Relaxed surfaces of CuAlTe2 (I-42d)

Miller indices refer to the conventional cell with roughly a = 6.0 Å, c = 11.9 Å. A slab's termination, or an adsorbate's site, needn't be the most stable one. Unless it was free, the lattice is the bulk crystal's, which may come from another functional.

A (112) slab (6 Al, 6 Cu and 12 Te atoms), relaxed in r2SCAN with the first 8 atoms held:
24
Lattice="7.3676 0 0 0 8.5443 0 0 0 22.1202" pbc="T T F"
Te 4.895 4.237 10.611
Te 1.211 6.444 10.611
Te 4.854 0.035 10.668
Te 1.17 2.101 10.668
Cu 2.413 0 11.51
Cu 6.097 2.136 11.51
Al 2.413 4.272 11.51
Al 6.097 6.408 11.51
Te 3.729 2.176 7.078
Te 0.041 8.481 7.074
Te 0.04 4.318 7.164
Te 3.722 6.347 7.16
Al 1.215 2.146 7.839
Al 4.901 8.511 7.868
Cu 4.982 4.274 7.956
Cu 1.3 6.39 7.967
Al 0.487 0.177 13.119
Al 4.18 2.179 13.157
Cu 4.004 6.594 13.918
Cu 0.324 4.301 13.978
Te 2.848 4.358 14.127
Te 6.528 6.542 14.117
Te 2.837 0.209 14.361
Te 6.532 2.126 14.384
